Relaxed point defects in SrLaGaO4 (Cmcm)

Each is one defect in a periodic cell, named by the atoms that it adds and removes. Nearby atoms may have rearranged, and its site needn't be the most stable one. Unless it was free, the lattice is the bulk crystal's, which may come from another functional.

Hf in place of one Ga atom (Ga11HfLa12O48Sr12, charge +1), loosely relaxed in r2SCAN:
84
Lattice="0 0 -10.8749 8.1534 6.3145 -5.4374 8.1534 -6.3145 -5.4374" pbc="T T T"
Ga 10.894 -3.234 -17.701
Sr 13.591 -1.34 -17.675
O 10.887 -0.965 -17.679
La 10.862 1.391 -17.665
O 13.62 1.096 -17.649
O 9.563 -3.16 -16.367
O 9.507 3.163 -16.312
O 12.223 3.157 -16.305
Hf 8.153 -3.138 -14.954
La 10.987 -1.349 -14.951
O 8.206 -1.089 -14.957
O 13.53 -1.11 -14.954
O 10.881 0.99 -14.954
Sr 8.154 1.345 -14.953
Sr 13.583 1.341 -14.954
Ga 10.864 3.218 -14.953
La 8.152 4.913 -14.952
O 8.142 -5.306 -14.947
O 6.799 3.169 -13.597
O 9.505 3.165 -13.597
O 12.221 3.157 -13.601
O 9.561 -3.154 -13.541
O 6.736 -3.121 -13.549
O 2.706 1.091 -12.268
O 13.619 1.095 -12.258
Ga 5.413 -3.229 -12.208
Ga 10.893 -3.234 -12.21
Sr 2.711 -1.341 -12.233
Sr 8.155 -1.304 -12.186
Sr 13.592 -1.34 -12.236
O 5.409 -0.965 -12.222
O 10.891 -0.965 -12.229
O 8.153 1.109 -12.233
La 5.442 1.391 -12.241
La 10.861 1.392 -12.247
Ga 8.151 3.095 -12.236
O 8.153 5.334 -12.213
La 8.155 -4.968 -12.101
O 6.798 -3.148 -10.862
O 9.514 -3.143 -10.859
O 4.088 3.131 -10.885
O 12.213 3.124 -10.886
O 6.797 3.166 -10.872
O 9.506 3.169 -10.872
O 8.156 -5.383 -9.516
Ga 8.154 -3.023 -9.516
La 5.413 -1.385 -9.514
La 10.894 -1.387 -9.514
O 2.713 -1.101 -9.517
O 8.15 -1.068 -9.517
O 13.585 -1.1 -9.519
O 5.437 0.985 -9.516
O 10.863 0.987 -9.518
Sr 2.777 1.31 -9.517
Sr 8.148 1.343 -9.516
Sr 13.53 1.311 -9.515
Ga 5.436 3.189 -9.516
Ga 10.864 3.179 -9.516
La 8.148 4.874 -9.515
O 6.795 -3.149 -8.172
O 9.511 -3.146 -8.172
O 6.795 3.165 -8.159
O 9.505 3.168 -8.162
O 4.087 3.128 -8.149
O 12.212 3.123 -8.145
La 8.152 -4.969 -6.936
Ga 5.413 -3.23 -6.824
Sr 2.712 -1.341 -6.801
Sr 8.155 -1.305 -6.849
O 5.412 -0.966 -6.81
O 2.697 1.091 -6.766
O 8.151 1.11 -6.801
La 5.443 1.389 -6.791
Ga 8.152 3.096 -6.797
O 8.153 5.334 -6.816
O 6.739 -3.127 -5.487
O 4.085 3.156 -5.433
O 6.8 3.168 -5.435
La 5.295 -1.357 -4.078
O 2.793 -1.113 -4.079
O 5.432 0.984 -4.076
Sr 2.722 1.34 -4.079
Ga 5.442 3.219 -4.08
O 4.084 3.159 -2.729

Hf in place of one Ga atom (Ga11HfLa12O48Sr12, charge +1), loosely relaxed in HSE06:
84
Lattice="0 0 -10.8749 8.1534 6.3145 -5.4374 8.1534 -6.3145 -5.4374" pbc="T T T"
Ga 10.891 -3.245 -17.7
Sr 13.591 -1.337 -17.674
O 10.892 -0.946 -17.68
La 10.855 1.4 -17.666
O 13.627 1.097 -17.643
O 9.561 -3.158 -16.367
O 9.505 3.167 -16.309
O 12.223 3.156 -16.306
Hf 8.154 -3.147 -14.953
La 10.983 -1.36 -14.951
O 8.208 -1.099 -14.956
O 13.524 -1.115 -14.953
O 10.886 0.979 -14.954
Sr 8.154 1.338 -14.953
Sr 13.582 1.338 -14.953
Ga 10.864 3.225 -14.954
La 8.152 4.91 -14.951
O 8.142 -5.309 -14.95
O 6.801 3.172 -13.599
O 9.504 3.168 -13.599
O 12.223 3.156 -13.6
O 9.561 -3.153 -13.541
O 6.737 -3.118 -13.55
O 2.7 1.091 -12.271
O 13.629 1.097 -12.264
Ga 5.416 -3.238 -12.209
Ga 10.891 -3.245 -12.208
Sr 2.714 -1.339 -12.234
Sr 8.156 -1.301 -12.193
Sr 13.59 -1.337 -12.235
O 5.406 -0.948 -12.222
O 10.895 -0.947 -12.233
O 8.153 1.112 -12.238
La 5.441 1.396 -12.244
La 10.856 1.399 -12.244
Ga 8.151 3.09 -12.236
O 8.153 5.345 -12.211
La 8.151 -4.965 -12.096
O 6.798 -3.146 -10.86
O 9.512 -3.144 -10.857
O 4.086 3.129 -10.886
O 12.214 3.122 -10.888
O 6.795 3.163 -10.873
O 9.506 3.168 -10.872
O 8.156 -5.41 -9.517
Ga 8.154 -3 -9.517
La 5.408 -1.39 -9.514
La 10.899 -1.389 -9.515
O 2.715 -1.102 -9.517
O 8.151 -1.061 -9.517
O 13.582 -1.1 -9.517
O 5.431 0.974 -9.518
O 10.87 0.977 -9.517
Sr 2.78 1.305 -9.515
Sr 8.15 1.344 -9.516
Sr 13.528 1.305 -9.515
Ga 5.434 3.189 -9.516
Ga 10.866 3.178 -9.516
La 8.147 4.854 -9.517
O 6.797 -3.145 -8.174
O 9.511 -3.145 -8.175
O 6.795 3.165 -8.16
O 9.505 3.167 -8.161
O 4.086 3.126 -8.147
O 12.213 3.121 -8.145
La 8.148 -4.965 -6.948
Ga 5.416 -3.238 -6.824
Sr 2.712 -1.339 -6.801
Sr 8.156 -1.301 -6.841
O 5.407 -0.948 -6.81
O 2.693 1.091 -6.759
O 8.15 1.113 -6.795
La 5.446 1.398 -6.793
Ga 8.151 3.091 -6.797
O 8.154 5.345 -6.82
O 6.739 -3.121 -5.484
O 4.084 3.157 -5.432
O 6.802 3.172 -5.433
La 5.296 -1.364 -4.075
O 2.799 -1.119 -4.08
O 5.428 0.973 -4.079
Sr 2.725 1.337 -4.077
Ga 5.442 3.228 -4.079
O 4.083 3.16 -2.727

Hf in place of one Ga atom (Ga11HfLa12O48Sr12, atomic moments summing to 0.4 μB), loosely relaxed in HSE06:
84
Lattice="0 0 -10.8749 8.1534 6.3145 -5.4374 8.1534 -6.3145 -5.4374" pbc="T T T"
Ga 10.884 -3.24 -17.701
Sr 13.585 -1.33 -17.678
O 10.882 -0.95 -17.68
O 13.622 1.102 -17.652
La 10.857 1.389 -17.672
O 9.55 -3.169 -16.368
O 9.504 3.163 -16.317
O 12.225 3.156 -16.309
O 8.136 -5.304 -14.954
Hf 8.149 -3.144 -14.958
La 10.976 -1.345 -14.952
O 8.225 -1.105 -14.956
O 13.532 -1.115 -14.959
O 10.883 0.983 -14.96
Sr 8.151 1.33 -14.959
Sr 13.587 1.33 -14.957
Ga 10.861 3.217 -14.959
La 8.151 4.915 -14.952
O 6.736 -3.103 -13.561
O 6.797 3.17 -13.601
O 9.503 3.163 -13.601
O 12.222 3.157 -13.603
O 9.55 -3.155 -13.547
O 2.709 1.092 -12.274
O 13.614 1.098 -12.261
La 5.43 1.389 -12.251
La 10.86 1.389 -12.253
Ga 5.416 -3.23 -12.215
Ga 10.885 -3.238 -12.214
Sr 2.709 -1.334 -12.239
Sr 8.151 -1.294 -12.191
Sr 13.587 -1.33 -12.242
O 10.888 -0.952 -12.227
O 5.399 -0.95 -12.22
O 8.148 1.111 -12.242
Ga 8.148 3.093 -12.239
O 8.148 5.337 -12.223
La 8.146 -4.982 -12.102
O 6.799 -3.146 -10.867
O 9.508 -3.141 -10.862
O 4.079 3.137 -10.887
O 12.211 3.126 -10.889
O 6.791 3.159 -10.877
O 9.504 3.163 -10.876
O 8.152 -5.402 -9.527
Ga 8.15 -3.003 -9.521
La 5.407 -1.38 -9.511
La 10.899 -1.38 -9.514
O 2.718 -1.105 -9.523
O 8.144 -1.061 -9.517
O 13.573 -1.102 -9.525
O 5.428 0.976 -9.522
O 10.865 0.978 -9.522
Sr 2.776 1.301 -9.52
Sr 8.147 1.342 -9.523
Sr 13.529 1.306 -9.518
Ga 5.43 3.188 -9.522
Ga 10.861 3.174 -9.52
La 8.143 4.873 -9.52
O 12.229 -3.152 -8.169
O 6.796 -3.149 -8.177
O 9.505 -3.145 -8.178
O 4.08 3.134 -8.154
O 6.789 3.158 -8.164
O 9.499 3.165 -8.167
O 12.208 3.125 -8.148
La 8.145 -4.981 -6.95
Ga 5.415 -3.236 -6.824
Sr 2.709 -1.332 -6.804
Sr 8.152 -1.298 -6.843
O 5.405 -0.951 -6.822
O 2.697 1.095 -6.768
O 8.15 1.111 -6.802
La 5.433 1.384 -6.8
Ga 8.146 3.094 -6.801
O 8.148 5.336 -6.81
O 6.739 -3.115 -5.484
O 4.079 3.157 -5.436
O 6.796 3.168 -5.438
La 5.29 -1.355 -4.074
O 2.789 -1.12 -4.085
O 5.425 0.975 -4.084
Sr 2.713 1.328 -4.083
Ga 5.439 3.219 -4.082
